Relaxed structures: P63/mmc LaSeF(10-10) on Fm-3m PrN(100)

2 cells of LaSeF(10-10) on 5 of PrN(100), with [1-210] along [01-3]; the film is strained by +0.4% and −2.2% in the plane and +1.2% along its normal. The learned potential PET-MAD placed the film on the substrate, for up to three pairs of terminations. DFT then relaxed up to 6 Å on each side of the interface, with the rest of the substrate held and the rest of the film rigid, and the same atoms of each slab alone.

The interface (20 F, 20 La, 45 N, 45 Pr and 20 Se atoms), relaxed in r2SCAN+rVV10:
150
Lattice="3.6786 7.3572 0 -7.3572 3.6786 0 0 0 56" pbc="T T F"
Pr 0.002 0.002 6.753
Pr -3.677 3.68 6.753
Pr 0.002 3.68 6.753
Pr -3.677 7.359 6.753
Pr 0.002 7.359 6.753
N -1.843 1.831 6.862
N -5.522 5.51 6.862
N -1.843 5.51 6.862
N 1.835 5.51 6.862
N -1.843 9.188 6.862
N -0.002 0.002 9.228
N -3.681 3.681 9.228
N -0.002 3.681 9.228
N -3.681 7.36 9.228
N -0.002 7.36 9.228
Pr -1.838 1.839 9.319
Pr -5.516 5.518 9.319
Pr -1.838 5.518 9.319
Pr 1.841 5.518 9.319
Pr -1.838 9.196 9.319
Pr 0 0 11.952
N -1.839 1.839 11.952
Pr -3.679 3.679 11.952
Pr 0 3.679 11.952
N -5.518 5.518 11.952
N -1.839 5.518 11.952
N 1.839 5.518 11.952
Pr -3.679 7.357 11.952
Pr 0 7.357 11.952
N -1.839 9.197 11.952
N 0 0 14.553
Pr -1.839 1.839 14.553
N -3.679 3.679 14.553
N 0 3.679 14.553
Pr -5.518 5.518 14.553
Pr -1.839 5.518 14.553
Pr 1.839 5.518 14.553
N -3.679 7.357 14.553
N 0 7.357 14.553
Pr -1.839 9.197 14.553
Pr 0 0 17.154
N -1.839 1.839 17.154
Pr -3.679 3.679 17.154
Pr 0 3.679 17.154
N -5.518 5.518 17.154
N -1.839 5.518 17.154
N 1.839 5.518 17.154
Pr -3.679 7.357 17.154
Pr 0 7.357 17.154
N -1.839 9.197 17.154
N 0 0 19.755
Pr -1.839 1.839 19.755
N -3.679 3.679 19.755
N 0 3.679 19.755
Pr -5.518 5.518 19.755
Pr -1.839 5.518 19.755
Pr 1.839 5.518 19.755
N -3.679 7.357 19.755
N 0 7.357 19.755
Pr -1.839 9.197 19.755
Pr 0 0 22.356
N -1.839 1.839 22.356
Pr -3.679 3.679 22.356
Pr 0 3.679 22.356
N -5.518 5.518 22.356
N -1.839 5.518 22.356
N 1.839 5.518 22.356
Pr -3.679 7.357 22.356
Pr 0 7.357 22.356
N -1.839 9.197 22.356
N 0.003 7.363 24.927
N -0.005 0.004 25.036
Pr -1.836 1.845 24.985
N -0.014 3.668 25.041
Pr -5.519 5.522 24.977
Pr -1.839 5.516 24.982
Pr 1.839 5.515 24.964
N -3.676 7.364 25.033
Pr -1.839 9.205 24.962
N -3.662 3.694 25.052
N -5.525 5.523 27.4
N 1.808 5.473 27.395
N -1.833 5.621 27.449
Pr -0.001 7.361 27.428
N -1.826 9.258 27.39
N -1.857 1.771 27.474
Pr 0.022 3.646 27.541
Pr -3.691 3.719 27.534
Pr -3.677 7.382 27.516
Pr -3.671 11.018 27.521
F -1.743 3.713 29.631
F 0.061 7.391 29.821
La -2.566 1.851 30.877
La -0.944 5.571 30.904
Se 0.149 2.792 31.959
Se -3.661 4.641 31.954
Se 1.982 6.457 32.021
Se -1.814 8.338 32.036
La -6.356 3.714 33.237
La -4.51 7.408 33.239
F -2.667 1.89 33.27
F -0.844 5.549 33.281
La -1.758 3.718 34.512
F -5.432 5.561 34.474
La 0.083 7.404 34.498
F -3.598 9.243 34.502
Se -0.832 0.968 35.71
Se -4.516 2.808 35.71
Se 1.004 4.64 35.709
Se -2.68 6.481 35.712
La -5.434 5.565 36.918
La -3.595 9.243 36.918
F -1.756 3.725 36.952
F 0.083 7.404 36.952
La -2.675 1.886 38.197
F -6.359 3.728 38.165
La -0.836 5.565 38.197
F -4.519 7.407 38.165
Se 0.087 2.809 39.401
Se -3.593 4.644 39.402
Se 1.926 6.488 39.401
Se -1.754 8.323 39.402
F -2.676 1.886 40.638
La -6.354 3.725 40.604
F -0.837 5.565 40.638
La -4.515 7.404 40.604
La -1.755 3.725 41.883
F -5.439 5.567 41.85
La 0.084 7.404 41.883
F -3.6 9.246 41.85
Se -0.841 0.97 43.083
Se -4.513 2.802 43.082
Se 0.998 4.648 43.083
Se -2.674 6.481 43.082
F -1.759 3.725 44.31
La -5.437 5.569 44.292
F 0.08 7.404 44.31
La -3.598 9.248 44.292
F -6.358 3.73 45.529
F -4.518 7.408 45.529
La -2.681 1.888 45.581
La -0.842 5.566 45.581
Se 0.051 2.825 46.76
Se -3.574 4.634 46.76
Se 1.89 6.503 46.76
Se -1.734 8.312 46.76
La -6.365 3.72 47.908
La -4.526 7.399 47.908
F -5.447 5.557 49.156
F -3.608 9.236 49.156

The strained slab of P63/mmc LaSeF(10-10) alone (20 F, 20 La and 20 Se atoms), relaxed in r2SCAN+rVV10:
60
Lattice="3.6786 7.3572 0 -7.3572 3.6786 0 0 0 33.6" pbc="T T F"
F -1.751 3.761 7.045
F 0.09 7.439 7.045
La -2.67 1.925 8.294
La -0.831 5.604 8.294
Se 0.126 2.832 9.415
Se -3.621 4.707 9.415
Se 1.965 6.512 9.414
Se -1.782 8.385 9.415
La -6.346 3.771 10.646
La -4.506 7.449 10.646
F -2.668 1.93 10.662
F -0.828 5.608 10.662
La -1.747 3.769 11.907
F -5.425 5.61 11.887
La 0.092 7.448 11.908
F -3.587 9.289 11.887
Se -0.824 1.01 13.105
Se -4.509 2.852 13.107
Se 1.016 4.689 13.106
Se -2.67 6.531 13.107
La -5.425 5.61 14.318
La -3.585 9.289 14.318
F -1.747 3.77 14.351
F 0.092 7.449 14.351
La -2.665 1.931 15.597
F -6.349 3.773 15.564
La -0.826 5.61 15.597
F -4.51 7.452 15.564
Se 0.097 2.854 16.8
Se -3.584 4.69 16.801
Se 1.936 6.533 16.8
Se -1.744 8.368 16.801
F -2.666 1.931 18.037
La -6.344 3.771 18.004
F -0.827 5.61 18.037
La -4.505 7.449 18.004
F -5.429 5.613 19.25
F -3.59 9.291 19.25
La -1.746 3.771 19.283
La 0.094 7.449 19.283
Se -0.831 1.015 20.483
Se -4.504 2.847 20.482
Se 1.008 4.694 20.483
Se -2.664 6.526 20.482
F -1.749 3.771 21.71
La -5.427 5.614 21.692
F 0.09 7.449 21.71
La -3.588 9.293 21.692
F -6.348 3.775 22.928
F -4.509 7.453 22.928
La -2.671 1.933 22.98
La -0.832 5.611 22.98
Se 0.061 2.87 24.159
Se -3.564 4.679 24.159
Se 1.9 6.548 24.159
Se -1.725 8.358 24.159
La -6.355 3.765 25.307
La -4.516 7.444 25.307
F -5.438 5.602 26.556
F -3.598 9.281 26.556
